Relaxed structures from a DFT study of the etch step (*Si)SiCl3 + Cl(g) → *Si• + SiCl4(g) (Cl• breaking the last Si-Si back bond; once the site has reacted with 2 Cl2) on Si(100)-(2×1), with one Cl on each dimer atom

They can include metastable forms and reference structures, such as a clean host or a free molecule. Learned potentials proposed many of the starting structures, and made any amorphous part.

A slab (Cl13H16Si56, net moment 1 μB), relaxed in r2SCAN+rVV10 with the first 32 atoms held:
85
Lattice="10.8715 0 0 0 10.8715 0 0 0 27.5" pbc="T T F"
H 0.805 0.805 6.004
H 6.24 0.804 6
H 1.913 1.913 6.004
H 7.35 1.914 6
H 3.523 3.523 6.004
H 8.958 3.522 6
H 4.63 4.63 6.004
H 10.068 4.632 6
H 0.804 6.24 6
H 6.241 6.241 6.004
H 1.914 7.35 6
H 7.348 7.348 6.004
H 3.522 8.958 6
H 8.959 8.959 6.004
H 4.632 10.068 6
H 10.066 10.066 6.004
Si 0 0 6.927
Si 5.436 0 6.927
Si 2.718 2.718 6.927
Si 8.154 2.718 6.927
Si 0 5.436 6.927
Si 5.436 5.436 6.927
Si 2.718 8.154 6.927
Si 8.154 8.154 6.927
Si 4.077 1.359 8.286
Si 9.513 1.359 8.286
Si 1.359 4.077 8.286
Si 6.795 4.077 8.286
Si 4.077 6.795 8.286
Si 9.513 6.795 8.286
Si 1.359 9.513 8.286
Si 6.795 9.513 8.286
Si 8.144 0.021 9.633
Si 10.857 2.723 9.624
Si 2.714 5.462 9.648
Si 8.094 5.452 9.63
Si 0.063 8.12 9.644
Si 5.41 8.151 9.644
Si 5.454 2.719 9.654
Si 2.746 10.846 9.67
Si 9.409 4.037 10.933
Si 9.568 9.531 10.886
Si 1.399 1.41 10.958
Si 4.122 4.146 10.969
Si 6.733 6.8 11.015
Si 6.779 1.343 11.051
Si 1.418 6.796 11.103
Si 4.062 9.428 11.086
Si 10.753 5.401 12.219
Si 8.185 8.199 12.191
Si 0.066 10.865 12.239
Si 2.786 2.802 12.292
Si 8.138 2.702 12.432
Si 5.443 10.797 12.397
Si 5.377 5.463 12.471
Si 2.797 8.094 12.64
Si 1.163 3.99 13.538
Si 4.021 1.311 13.634
Si 9.48 6.838 13.575
Si 9.582 1.28 13.651
Si 6.973 9.531 13.686
Si 6.772 4.109 13.774
Si 1.337 9.572 13.766
Si 4.257 6.809 14.155
Si 2.19 0.561 14.942
Si 0.452 2.211 14.861
Cl 1.376 5.598 14.88
Si 7.822 5.886 14.914
Si 10.39 8.589 14.856
Si 8.797 10.374 14.922
Si 5.309 2.694 14.967
Si 6.285 7.744 14.983
Cl 3.657 3.572 15.869
Cl 6.296 1.72 16.45
Si 3.676 6.386 16.536
Cl 8.585 5.34 16.735
Cl 0.07 2.859 16.763
Cl 10.778 8.066 16.8
Cl 3.34 8.393 16.798
Cl 8.888 0.031 16.91
Cl 2.618 0.46 16.944
Cl 6.599 8.608 16.856
Cl 5.411 5.758 17.447
Cl 2.281 5.607 17.836
Cl 5.481 10.024 19.035

A slab (Cl13H16Si56, net moment 1 μB), relaxed in r2SCAN+rVV10 with the first 32 atoms held:
85
Lattice="10.8715 0 0 0 10.8715 0 0 0 27.5" pbc="T T F"
H 0.805 0.805 6.004
H 6.24 0.804 6
H 1.913 1.913 6.004
H 7.35 1.914 6
H 3.523 3.523 6.004
H 8.958 3.522 6
H 4.63 4.63 6.004
H 10.068 4.632 6
H 0.804 6.24 6
H 6.241 6.241 6.004
H 1.914 7.35 6
H 7.348 7.348 6.004
H 3.522 8.958 6
H 8.959 8.959 6.004
H 4.632 10.068 6
H 10.066 10.066 6.004
Si 0 0 6.927
Si 5.436 0 6.927
Si 2.718 2.718 6.927
Si 8.154 2.718 6.927
Si 0 5.436 6.927
Si 5.436 5.436 6.927
Si 2.718 8.154 6.927
Si 8.154 8.154 6.927
Si 4.077 1.359 8.286
Si 9.513 1.359 8.286
Si 1.359 4.077 8.286
Si 6.795 4.077 8.286
Si 4.077 6.795 8.286
Si 9.513 6.795 8.286
Si 1.359 9.513 8.286
Si 6.795 9.513 8.286
Si 8.145 0.02 9.633
Si 10.858 2.723 9.623
Si 2.714 5.462 9.648
Si 8.094 5.452 9.63
Si 0.063 8.12 9.644
Si 5.41 8.15 9.644
Si 5.454 2.719 9.654
Si 2.746 10.846 9.67
Si 9.409 4.037 10.933
Si 9.568 9.531 10.887
Si 6.779 1.343 11.05
Si 1.399 1.41 10.958
Si 4.122 4.145 10.968
Si 6.733 6.799 11.017
Si 1.419 6.797 11.103
Si 4.062 9.428 11.086
Si 10.753 5.402 12.219
Si 8.184 8.2 12.193
Si 0.066 10.865 12.238
Si 2.786 2.802 12.291
Si 8.138 2.7 12.431
Si 5.442 10.799 12.396
Si 5.378 5.461 12.472
Si 2.798 8.095 12.641
Si 1.163 3.991 13.537
Si 4.019 1.311 13.633
Si 9.481 6.838 13.576
Si 9.583 1.28 13.651
Si 6.973 9.536 13.685
Si 6.771 4.104 13.775
Si 1.337 9.573 13.766
Si 4.258 6.808 14.155
Si 2.188 0.563 14.942
Si 0.453 2.213 14.86
Cl 1.38 5.599 14.877
Si 7.823 5.881 14.912
Si 10.39 8.589 14.857
Si 8.798 10.376 14.922
Si 5.307 2.692 14.97
Si 6.289 7.742 14.975
Cl 3.66 3.577 15.871
Cl 6.289 1.713 16.453
Si 3.682 6.397 16.539
Cl 8.584 5.339 16.735
Cl 0.072 2.864 16.762
Cl 10.782 8.069 16.801
Cl 3.353 8.405 16.791
Cl 6.635 8.593 16.849
Cl 8.891 0.037 16.91
Cl 2.616 0.465 16.945
Cl 5.411 5.764 17.454
Cl 2.28 5.625 17.834
Cl 5.488 9.951 19.031

A slab (Cl13H16Si56, net moment 1 μB), relaxed in r2SCAN+rVV10 with the first 32 atoms held:
85
Lattice="10.8715 0 0 0 10.8715 0 0 0 27.5" pbc="T T F"
H 0.805 0.805 6.004
H 6.24 0.804 6
H 1.913 1.913 6.004
H 7.35 1.914 6
H 3.523 3.523 6.004
H 8.958 3.522 6
H 4.63 4.63 6.004
H 10.068 4.632 6
H 0.804 6.24 6
H 6.241 6.241 6.004
H 1.914 7.35 6
H 7.348 7.348 6.004
H 3.522 8.958 6
H 8.959 8.959 6.004
H 4.632 10.068 6
H 10.066 10.066 6.004
Si 0 0 6.927
Si 5.436 0 6.927
Si 2.718 2.718 6.927
Si 8.154 2.718 6.927
Si 0 5.436 6.927
Si 5.436 5.436 6.927
Si 2.718 8.154 6.927
Si 8.154 8.154 6.927
Si 4.077 1.359 8.286
Si 9.513 1.359 8.286
Si 1.359 4.077 8.286
Si 6.795 4.077 8.286
Si 4.077 6.795 8.286
Si 9.513 6.795 8.286
Si 1.359 9.513 8.286
Si 6.795 9.513 8.286
Si 8.145 0.022 9.633
Si 10.858 2.722 9.625
Si 8.096 5.45 9.63
Si 2.713 5.461 9.647
Si 0.063 8.12 9.642
Si 5.409 8.152 9.642
Si 5.454 2.719 9.654
Si 2.745 10.847 9.672
Si 9.41 4.036 10.937
Si 9.568 9.529 10.883
Si 1.398 1.411 10.963
Si 4.121 4.146 10.967
Si 6.735 6.802 11.01
Si 6.78 1.345 11.052
Si 1.414 6.793 11.101
Si 4.061 9.427 11.087
Si 10.752 5.401 12.225
Si 8.189 8.197 12.186
Si 0.061 10.863 12.239
Si 2.787 2.806 12.296
Si 8.136 2.705 12.439
Si 5.448 10.795 12.396
Si 5.376 5.468 12.463
Si 2.791 8.089 12.636
Si 1.158 3.987 13.547
Si 4.027 1.311 13.631
Si 9.474 6.836 13.575
Si 9.575 1.273 13.656
Si 6.97 9.515 13.678
Si 6.775 4.13 13.775
Si 1.334 9.567 13.763
Si 4.256 6.814 14.15
Si 2.196 0.554 14.932
Si 0.451 2.199 14.863
Cl 1.346 5.588 14.909
Si 7.807 5.916 14.926
Si 10.386 8.585 14.856
Si 8.786 10.362 14.917
Si 5.314 2.705 14.957
Si 6.26 7.764 15.005
Cl 3.645 3.56 15.868
Cl 6.315 1.761 16.455
Si 3.639 6.281 16.51
Cl 8.575 5.345 16.741
Cl 3.223 8.312 16.743
Cl 0.067 2.83 16.771
Cl 10.747 8.06 16.805
Cl 2.64 0.424 16.932
Cl 6.406 8.676 16.854
Cl 8.857 10.87 16.914
Cl 5.397 5.753 17.436
Cl 2.275 5.541 17.864
Cl 3.551 8.84 19.382

A slab (Cl13H16Si56, net moment 1 μB), relaxed in r2SCAN+rVV10 with the first 32 atoms held:
85
Lattice="10.8715 0 0 0 10.8715 0 0 0 27.5" pbc="T T F"
H 0.805 0.805 6.004
H 6.24 0.804 6
H 1.913 1.913 6.004
H 7.35 1.914 6
H 3.523 3.523 6.004
H 8.958 3.522 6
H 4.63 4.63 6.004
H 10.068 4.632 6
H 0.804 6.24 6
H 6.241 6.241 6.004
H 1.914 7.35 6
H 7.348 7.348 6.004
H 3.522 8.958 6
H 8.959 8.959 6.004
H 4.632 10.068 6
H 10.066 10.066 6.004
Si 0 0 6.927
Si 5.436 0 6.927
Si 2.718 2.718 6.927
Si 8.154 2.718 6.927
Si 0 5.436 6.927
Si 5.436 5.436 6.927
Si 2.718 8.154 6.927
Si 8.154 8.154 6.927
Si 4.077 1.359 8.286
Si 9.513 1.359 8.286
Si 1.359 4.077 8.286
Si 6.795 4.077 8.286
Si 4.077 6.795 8.286
Si 9.513 6.795 8.286
Si 1.359 9.513 8.286
Si 6.795 9.513 8.286
Si 8.145 0.022 9.633
Si 10.858 2.722 9.625
Si 8.096 5.449 9.63
Si 2.713 5.461 9.647
Si 0.063 8.12 9.642
Si 5.409 8.152 9.642
Si 5.454 2.719 9.654
Si 2.745 10.847 9.672
Si 9.411 4.035 10.937
Si 9.569 9.529 10.883
Si 1.398 1.41 10.964
Si 4.121 4.146 10.967
Si 6.735 6.802 11.01
Si 6.78 1.345 11.053
Si 1.414 6.793 11.101
Si 4.061 9.428 11.087
Si 10.752 5.401 12.226
Si 8.188 8.197 12.185
Si 0.061 10.863 12.24
Si 2.787 2.806 12.297
Si 8.136 2.705 12.439
Si 5.447 10.795 12.396
Si 5.377 5.468 12.462
Si 2.792 8.089 12.636
Si 1.158 3.986 13.548
Si 4.027 1.311 13.632
Si 9.474 6.837 13.575
Si 9.575 1.274 13.657
Si 6.97 9.516 13.678
Si 6.775 4.13 13.775
Si 1.335 9.567 13.764
Si 4.258 6.814 14.148
Si 2.197 0.554 14.934
Si 0.451 2.198 14.865
Cl 1.345 5.588 14.91
Si 7.807 5.916 14.927
Si 10.386 8.586 14.856
Si 8.786 10.362 14.917
Si 5.315 2.707 14.957
Si 6.261 7.765 15.006
Cl 3.645 3.559 15.869
Cl 6.318 1.763 16.453
Si 3.64 6.281 16.509
Cl 8.577 5.343 16.74
Cl 3.224 8.314 16.729
Cl 0.068 2.829 16.773
Cl 10.745 8.059 16.806
Cl 2.64 0.424 16.934
Cl 6.405 8.676 16.856
Cl 8.855 10.868 16.914
Cl 5.397 5.755 17.436
Cl 2.276 5.545 17.865
Cl 3.601 8.82 19.376

A slab (Cl9H16Si55), relaxed in r2SCAN+rVV10 with the first 32 atoms held:
80
Lattice="10.8715 0 0 0 10.8715 0 0 0 27.5" pbc="T T F"
H 0.805 0.805 6.004
H 6.24 0.804 6
H 1.913 1.913 6.004
H 7.35 1.914 6
H 3.523 3.523 6.004
H 8.958 3.522 6
H 4.63 4.63 6.004
H 10.068 4.632 6
H 0.804 6.24 6
H 6.241 6.241 6.004
H 1.914 7.35 6
H 7.348 7.348 6.004
H 3.522 8.958 6
H 8.959 8.959 6.004
H 4.632 10.068 6
H 10.066 10.066 6.004
Si 0 0 6.927
Si 5.436 0 6.927
Si 2.718 2.718 6.927
Si 8.154 2.718 6.927
Si 0 5.436 6.927
Si 5.436 5.436 6.927
Si 2.718 8.154 6.927
Si 8.154 8.154 6.927
Si 4.077 1.359 8.286
Si 9.513 1.359 8.286
Si 1.359 4.077 8.286
Si 6.795 4.077 8.286
Si 4.077 6.795 8.286
Si 9.513 6.795 8.286
Si 1.359 9.513 8.286
Si 6.795 9.513 8.286
Si 8.134 0.019 9.65
Si 5.467 2.687 9.648
Si 10.859 2.731 9.635
Si 8.155 5.418 9.637
Si 2.694 5.459 9.638
Si 0.015 8.139 9.646
Si 5.422 8.166 9.635
Si 2.736 10.87 9.639
Si 1.367 1.379 10.948
Si 4.078 4.075 10.911
Si 6.774 6.785 10.947
Si 9.51 9.514 10.945
Si 9.48 4.04 11.031
Si 4.112 9.541 11.035
Si 6.801 1.351 11.098
Si 1.356 6.796 11.068
Si 0.001 0.017 12.257
Si 2.747 2.738 12.265
Si 5.416 5.406 12.265
Si 8.134 8.152 12.258
Si 10.804 5.412 12.386
Si 2.741 8.215 12.393
Si 8.17 2.696 12.496
Si 5.456 10.854 12.498
Si 1.291 3.961 13.619
Si 4.207 6.867 13.62
Si 4.012 1.412 13.733
Si 6.743 4.142 13.732
Si 9.434 6.819 13.685
Si 1.335 9.591 13.686
Si 9.591 1.266 13.79
Si 6.89 9.436 13.792
Cl 2.522 5.582 14.66
Si 2.219 0.503 14.95
Si 7.652 5.934 14.95
Si 10.486 8.539 14.855
Si 0.519 2.212 14.973
Si 5.947 7.636 14.976
Si 8.795 10.233 14.986
Si 5.365 2.79 15.063
Cl 6.617 1.537 16.102
Cl 4.372 3.79 16.555
Cl 0.249 7.904 16.713
Cl 2.748 0.007 16.877
Cl 0.051 2.791 16.89
Cl 8.15 5.404 16.876
Cl 5.368 8.107 16.894
Cl 8.659 10.37 17.048

A slab (Cl13H16Si56, net moment 1 μB), relaxed in r2SCAN+rVV10 with the first 32 atoms held:
85
Lattice="10.8715 0 0 0 10.8715 0 0 0 27.5" pbc="T T F"
H 0.805 0.805 6.004
H 6.24 0.804 6
H 1.913 1.913 6.004
H 7.35 1.914 6
H 3.523 3.523 6.004
H 8.958 3.522 6
H 4.63 4.63 6.004
H 10.068 4.632 6
H 0.804 6.24 6
H 6.241 6.241 6.004
H 1.914 7.35 6
H 7.348 7.348 6.004
H 3.522 8.958 6
H 8.959 8.959 6.004
H 4.632 10.068 6
H 10.066 10.066 6.004
Si 0 0 6.927
Si 5.436 0 6.927
Si 2.718 2.718 6.927
Si 8.154 2.718 6.927
Si 0 5.436 6.927
Si 5.436 5.436 6.927
Si 2.718 8.154 6.927
Si 8.154 8.154 6.927
Si 4.077 1.359 8.286
Si 9.513 1.359 8.286
Si 1.359 4.077 8.286
Si 6.795 4.077 8.286
Si 4.077 6.795 8.286
Si 9.513 6.795 8.286
Si 1.359 9.513 8.286
Si 6.795 9.513 8.286
Si 8.145 0.022 9.634
Si 10.859 2.721 9.627
Si 8.1 5.448 9.629
Si 2.712 5.461 9.647
Si 0.062 8.12 9.642
Si 5.408 8.153 9.641
Si 5.453 2.718 9.654
Si 2.744 10.848 9.672
Si 9.414 4.036 10.941
Si 9.569 9.53 10.885
Si 1.398 1.411 10.968
Si 4.118 4.144 10.966
Si 6.737 6.801 11.002
Si 6.781 1.346 11.053
Si 1.41 6.792 11.101
Si 4.058 9.428 11.085
Si 10.752 5.402 12.235
Si 8.185 8.197 12.182
Si 0.062 10.861 12.246
Si 2.786 2.808 12.303
Si 8.138 2.706 12.44
Si 5.381 5.468 12.45
Si 5.445 10.796 12.393
Si 2.786 8.088 12.631
Si 4.03 1.309 13.634
Si 1.158 3.989 13.564
Si 9.466 6.84 13.577
Si 9.579 1.277 13.66
Si 6.965 9.515 13.673
Si 6.774 4.132 13.771
Si 1.334 9.562 13.773
Si 4.256 6.806 14.12
Si 2.204 0.547 14.938
Si 0.456 2.193 14.877
Cl 1.318 5.601 14.933
Si 7.798 5.92 14.928
Si 10.374 8.59 14.858
Si 8.776 10.368 14.913
Si 5.31 2.717 14.958
Si 6.245 7.767 14.998
Cl 3.612 3.579 15.809
Cl 6.289 1.821 16.495
Si 3.634 6.281 16.453
Cl 8.562 5.331 16.74
Cl 0.077 2.811 16.789
Cl 10.696 8.057 16.815
Cl 3.157 8.262 16.774
Cl 6.352 8.688 16.849
Cl 8.817 0.002 16.91
Cl 2.672 0.427 16.933
Cl 5.371 5.733 17.408
Cl 2.263 5.501 17.87
Cl 3.198 3.414 19.293

A slab (Cl9H16Si55, net moment 1 μB), relaxed in r2SCAN+rVV10 with the first 32 atoms held:
80
Lattice="10.8715 0 0 0 10.8715 0 0 0 27.5" pbc="T T F"
H 0.805 0.805 6.004
H 6.24 0.804 6
H 1.913 1.913 6.004
H 7.35 1.914 6
H 3.523 3.523 6.004
H 8.958 3.522 6
H 4.63 4.63 6.004
H 10.068 4.632 6
H 0.804 6.24 6
H 6.241 6.241 6.004
H 1.914 7.35 6
H 7.348 7.348 6.004
H 3.522 8.958 6
H 8.959 8.959 6.004
H 4.632 10.068 6
H 10.066 10.066 6.004
Si 0 0 6.927
Si 5.436 0 6.927
Si 2.718 2.718 6.927
Si 8.154 2.718 6.927
Si 0 5.436 6.927
Si 5.436 5.436 6.927
Si 2.718 8.154 6.927
Si 8.154 8.154 6.927
Si 4.077 1.359 8.286
Si 9.513 1.359 8.286
Si 1.359 4.077 8.286
Si 6.795 4.077 8.286
Si 4.077 6.795 8.286
Si 9.513 6.795 8.286
Si 1.359 9.513 8.286
Si 6.795 9.513 8.286
Si 8.134 0.017 9.648
Si 5.46 2.688 9.648
Si 10.865 2.726 9.635
Si 8.156 5.42 9.625
Si 2.696 5.457 9.638
Si 0.021 8.131 9.645
Si 5.418 8.17 9.641
Si 2.733 0.008 9.661
Si 4.084 4.085 10.917
Si 6.792 6.791 10.936
Si 9.516 9.512 10.935
Si 1.376 1.408 10.988
Si 9.468 4.032 11.004
Si 6.787 1.339 11.089
Si 1.355 6.781 11.071
Si 4.089 9.522 11.057
Si 0.012 -0.001 12.261
Si 2.75 2.81 12.332
Si 5.434 5.414 12.257
Si 8.141 8.161 12.263
Si 10.784 5.396 12.364
Si 2.745 8.157 12.433
Si 8.173 2.68 12.469
Si 5.44 10.85 12.501
Si 4.228 6.816 13.646
Si 4.01 1.422 13.744
Si 1.228 4.005 13.706
Si 6.773 4.135 13.698
Si 9.443 6.816 13.682
Si 1.34 9.565 13.696
Si 9.555 1.225 13.77
Si 6.88 9.439 13.796
Si 7.665 5.925 14.942
Si 10.47 8.547 14.875
Si 2.214 0.491 14.954
Si 0.463 2.161 14.958
Si 5.377 2.825 15.04
Si 5.953 7.628 14.969
Si 8.762 10.231 14.994
Cl 1.819 5.433 15.114
Cl 6.574 1.602 16.171
Cl 4.381 3.983 16.405
Cl 0.185 8.004 16.774
Cl 2.743 0.025 16.887
Cl 0.013 2.708 16.887
Cl 8.174 5.388 16.863
Cl 5.408 8.086 16.901
Cl 8.613 10.398 17.049
